Relaxed structures: P63/mmc Pm(0001) on Fm-3m Li2O(111)

7 cells of Pm(0001) on 9 of Li2O(111), with [1-540] along [10-1]; the film is strained by +0.0% and +0.0% in the plane and +0.1% along its normal. The learned potential PET-MAD placed the film on the substrate, for up to three pairs of terminations. DFT then relaxed up to 6 Å on each side of the interface, with the rest of the substrate held and the rest of the film rigid, and the same atoms of each slab alone.

The strained slab of P63/mmc Pm(0001) alone (Pm28), relaxed in r2SCAN+rVV10:
28
Lattice="9.6832 0 0 -4.8416 8.3859 0 0 0 23.04" pbc="T T F"
Pm 8.282 0.755 7.635
Pm 5.502 3.143 7.563
Pm -0.709 4.333 7.631
Pm 2.745 5.558 7.626
Pm -0.04 7.93 7.613
Pm 2.052 1.954 7.653
Pm -3.487 6.757 7.65
Pm 6.159 1.166 10.409
Pm -0.059 2.355 10.434
Pm 3.415 3.56 10.422
Pm 6.856 4.741 10.4
Pm 0.634 5.949 10.421
Pm 4.084 7.155 10.43
Pm -2.127 8.337 10.436
Pm 8.289 0.765 13.399
Pm 2.064 1.963 13.399
Pm 5.523 3.161 13.399
Pm -0.702 4.359 13.399
Pm 2.756 5.557 13.399
Pm -3.469 6.755 13.399
Pm -0.011 7.953 13.399
Pm 0.681 0.368 16.251
Pm 4.139 1.566 16.251
Pm 7.598 2.764 16.251
Pm 1.373 3.962 16.251
Pm 4.831 5.16 16.251
Pm -1.394 6.358 16.251
Pm 2.064 7.556 16.251
